Relaxed structures: Pm-3m CoAl(110) on C2/m Al2O3(100)

6 cells of CoAl(110) on 4 of Al2O3(100), with [001] along [001]; the film is strained by −0.4% and −2.8% in the plane and +0.6% along its normal. The learned potential PET-MAD placed the film on the substrate, for up to three pairs of terminations. DFT then relaxed up to 6 Å on each side of the interface, with the rest of the substrate held and the rest of the film rigid, and the same atoms of each slab alone.

The interface (100 Al, 36 Co and 96 O atoms), relaxed in r2SCAN+rVV10:
232
Lattice="0 5.6097 0 -11.6114 0 0 0 0 48" pbc="T T F"
O -10.16 1.139 7.229
O -7.257 1.139 7.229
O -4.354 1.139 7.229
O -1.451 1.139 7.229
O -10.161 4.311 7.254
O -7.258 4.311 7.254
O -4.355 4.311 7.254
O -1.452 4.311 7.254
Al -8.708 5.534 7.488
Al -5.805 5.534 7.488
Al -2.902 5.534 7.488
Al 0 5.534 7.488
Al -10.159 2.719 8.068
Al -7.256 2.719 8.068
Al -4.354 2.719 8.068
Al -1.451 2.719 8.068
O -8.708 2.703 9.083
O -5.805 2.703 9.083
O -2.902 2.703 9.083
O 0.001 2.703 9.083
O -8.708 5.559 9.307
O -5.805 5.559 9.307
O -2.902 5.559 9.307
O 0.001 5.559 9.307
Al -10.159 5.522 10.274
Al -7.256 5.522 10.274
Al -4.354 5.522 10.274
Al -1.451 5.522 10.274
Al -8.708 2.798 10.965
Al -5.805 2.798 10.965
Al -2.902 2.798 10.965
Al 0.001 2.798 10.965
O -10.159 3.965 11.057
O -7.256 3.965 11.057
O -4.354 3.965 11.057
O -1.451 3.965 11.057
O -10.159 1.454 11.163
O -7.256 1.454 11.163
O -4.353 1.454 11.163
O -1.451 1.454 11.163
O -8.709 2.636 12.911
O -5.806 2.636 12.911
O -2.903 2.636 12.911
O 0 2.636 12.911
O -8.709 0.106 13.039
O -5.806 0.106 13.039
O -2.903 0.106 13.039
O 0 0.106 13.039
Al -10.16 1.284 13.081
Al -7.257 1.284 13.081
Al -4.354 1.284 13.081
Al -1.451 1.284 13.081
Al -8.709 4.162 13.849
Al -5.806 4.162 13.849
Al -2.903 4.162 13.849
Al 0 4.162 13.849
O -10.16 4.113 14.831
O -7.257 4.113 14.831
O -4.354 4.113 14.831
O -1.451 4.113 14.831
O -10.16 1.406 14.939
O -7.257 1.406 14.939
O -4.354 1.406 14.939
O -1.451 1.406 14.939
Al -8.709 1.357 15.921
Al -5.806 1.357 15.921
Al -2.903 1.357 15.921
Al 0 1.357 15.921
Al -10.16 4.235 16.689
Al -7.257 4.235 16.689
Al -4.354 4.235 16.689
Al -1.451 4.235 16.689
O -8.709 5.413 16.731
O -5.806 5.413 16.731
O -2.903 5.413 16.731
O 0 5.413 16.731
O -8.709 2.883 16.859
O -5.806 2.883 16.859
O -2.903 2.883 16.859
O 0 2.883 16.859
O -10.16 4.061 18.613
O -7.257 4.061 18.613
O -4.354 4.061 18.613
O -1.451 4.061 18.613
O -10.16 1.531 18.741
O -7.257 1.531 18.741
O -4.354 1.531 18.741
O -1.451 1.531 18.741
Al -8.709 2.709 18.782
Al -5.806 2.709 18.782
Al -2.903 2.709 18.782
Al 0 2.709 18.782
Al -10.16 5.587 19.55
Al -7.257 5.587 19.55
Al -4.354 5.587 19.55
Al -1.451 5.587 19.55
O -8.709 5.538 20.532
O -5.806 5.538 20.532
O -2.903 5.538 20.532
O 0 5.538 20.532
O -8.709 2.831 20.641
O -5.806 2.831 20.641
O -2.903 2.831 20.641
O 0 2.831 20.641
Al -10.16 2.782 21.623
Al -7.257 2.782 21.623
Al -4.354 2.782 21.623
Al -1.451 2.782 21.623
Al -8.709 0.05 22.391
Al -5.806 0.05 22.391
Al -2.903 0.05 22.391
Al 0 0.05 22.391
O -10.16 1.228 22.433
O -7.257 1.228 22.433
O -4.354 1.228 22.433
O -1.451 1.228 22.433
O -10.16 4.308 22.561
O -7.257 4.308 22.561
O -4.354 4.308 22.561
O -1.451 4.308 22.561
O -8.688 5.477 24.298
O -5.781 5.493 24.343
O -2.927 5.493 24.343
O -0.021 5.476 24.298
O -8.687 2.958 24.398
O -0.022 2.959 24.398
O -5.78 2.949 24.471
O -2.928 2.949 24.471
Al -10.16 4.119 24.46
Al -7.244 4.128 24.486
Al -4.354 4.139 24.513
Al -1.464 4.128 24.485
Al -8.68 1.406 25.195
Al -0.028 1.406 25.195
Al -5.768 1.404 25.313
Al -2.94 1.404 25.313
O -10.16 1.375 26.105
O -7.251 1.372 26.221
O -1.457 1.372 26.22
O -10.16 4.235 26.283
O -7.244 4.235 26.344
O -1.464 4.235 26.343
O -4.354 1.372 26.381
O -4.354 4.234 26.434
Al -11.593 4.215 27.288
Al -8.727 4.215 27.288
Al -5.834 4.208 27.378
Al -2.874 4.208 27.378
Al -10.16 1.402 27.922
O -11.555 0.16 28.114
O -8.764 0.16 28.114
Al -7.367 1.402 28.067
Al -1.341 1.402 28.066
O -11.557 2.646 28.082
O -8.762 2.646 28.082
O -5.912 0.117 28.333
O -2.795 0.117 28.333
O -5.905 2.673 28.299
O -2.802 2.673 28.298
Al -4.353 1.405 28.373
Al -6.212 0.022 30.422
Al -2.491 0.022 30.423
Al -6.221 2.767 30.445
Al -2.483 2.767 30.448
Al -10.157 2.798 30.843
Al -10.157 5.6 30.843
Co -8.174 1.393 30.876
Co -0.529 1.393 30.876
Co -8.168 4.2 30.899
Co -0.535 4.201 30.899
Co -4.352 1.4 30.957
Co -4.352 4.195 30.979
Co -6.288 1.393 32.797
Co -2.415 1.393 32.797
Al -8.21 2.792 32.802
Al -4.351 2.796 32.838
Al -0.492 2.792 32.801
Co -6.291 4.199 32.767
Co -2.412 4.2 32.768
Al -8.21 5.605 32.803
Al -4.351 5.602 32.833
Al -0.492 5.605 32.802
Co -10.157 1.394 32.873
Co -10.157 4.199 32.864
Co -8.222 1.394 34.825
Co -4.351 1.393 34.83
Co -0.481 1.394 34.825
Al -10.157 2.796 34.826
Al -6.289 2.797 34.787
Al -2.413 2.797 34.787
Co -8.221 4.199 34.819
Co -4.351 4.199 34.824
Co -0.482 4.199 34.819
Al -10.157 5.601 34.826
Al -6.289 5.6 34.787
Al -2.413 5.6 34.787
Co -10.157 1.394 36.813
Co -6.286 1.394 36.813
Co -2.416 1.394 36.813
Al -8.222 2.796 36.826
Al -4.351 2.796 36.826
Al -0.481 2.796 36.826
Co -10.157 4.199 36.813
Co -6.286 4.199 36.813
Co -2.416 4.199 36.813
Al -8.222 5.601 36.826
Al -4.351 5.601 36.826
Al -0.481 5.601 36.826
Co -8.221 1.393 38.783
Co -4.351 1.393 38.783
Co -0.48 1.393 38.783
Al -10.157 2.796 38.825
Al -6.286 2.796 38.825
Al -2.416 2.796 38.825
Co -8.221 4.198 38.783
Co -4.351 4.198 38.783
Co -0.48 4.198 38.783
Al -10.157 5.601 38.825
Al -6.286 5.601 38.825
Al -2.416 5.601 38.825
Co -10.157 1.393 40.725
Co -6.287 1.393 40.725
Co -2.416 1.393 40.725
Co -10.157 4.198 40.725
Co -6.287 4.198 40.725
Co -2.416 4.198 40.725
Al -8.222 2.798 40.906
Al -4.351 2.798 40.906
Al -0.481 2.798 40.906
Al -8.222 5.603 40.906
Al -4.351 5.603 40.906
Al -0.481 5.603 40.906

The strained slab of Pm-3m CoAl(110) alone (36 Al and 36 Co atoms), relaxed in r2SCAN+rVV10:
72
Lattice="0 5.6097 0 -11.6114 0 0 0 0 24" pbc="T T F"
Al -10.154 2.793 6.847
Al -6.284 2.793 6.847
Al -2.413 2.793 6.847
Al -10.154 5.598 6.847
Al -6.284 5.598 6.847
Al -2.413 5.598 6.847
Co -8.219 1.391 7.068
Co -4.348 1.391 7.068
Co -0.478 1.391 7.068
Co -8.219 4.196 7.068
Co -4.348 4.196 7.068
Co -0.478 4.196 7.068
Co -10.154 1.391 9.003
Co -6.284 1.391 9.003
Co -2.413 1.391 9.003
Al -8.219 2.793 8.975
Al -4.348 2.793 8.975
Al -0.478 2.793 8.975
Co -10.154 4.196 9.003
Co -6.284 4.196 9.003
Co -2.413 4.196 9.003
Al -8.219 5.598 8.975
Al -4.348 5.598 8.975
Al -0.478 5.598 8.975
Co -8.219 1.391 10.997
Co -4.348 1.391 10.997
Co -0.478 1.391 10.997
Al -10.154 2.793 10.982
Al -6.284 2.793 10.982
Al -2.413 2.793 10.982
Co -8.219 4.196 10.997
Co -4.348 4.196 10.997
Co -0.478 4.196 10.997
Al -10.154 5.598 10.982
Al -6.284 5.598 10.982
Al -2.413 5.598 10.982
Co -10.154 1.391 12.99
Co -6.284 1.391 12.99
Co -2.413 1.391 12.99
Al -8.219 2.793 13.002
Al -4.348 2.793 13.002
Al -0.478 2.793 13.002
Co -10.154 4.196 12.99
Co -6.284 4.196 12.99
Co -2.413 4.196 12.99
Al -8.219 5.598 13.002
Al -4.348 5.598 13.002
Al -0.478 5.598 13.002
Co -8.219 1.39 14.959
Co -4.348 1.39 14.959
Co -0.478 1.39 14.959
Al -10.154 2.793 15.002
Al -6.284 2.793 15.002
Al -2.413 2.793 15.002
Co -8.219 4.195 14.959
Co -4.348 4.195 14.959
Co -0.478 4.195 14.959
Al -10.154 5.598 15.002
Al -6.284 5.598 15.002
Al -2.413 5.598 15.002
Co -10.155 1.39 16.901
Co -6.284 1.39 16.901
Co -2.414 1.39 16.901
Co -10.155 4.195 16.901
Co -6.284 4.195 16.901
Co -2.414 4.195 16.901
Al -8.219 2.795 17.082
Al -4.349 2.795 17.082
Al -0.478 2.795 17.082
Al -8.219 5.6 17.082
Al -4.349 5.6 17.082
Al -0.478 5.6 17.082
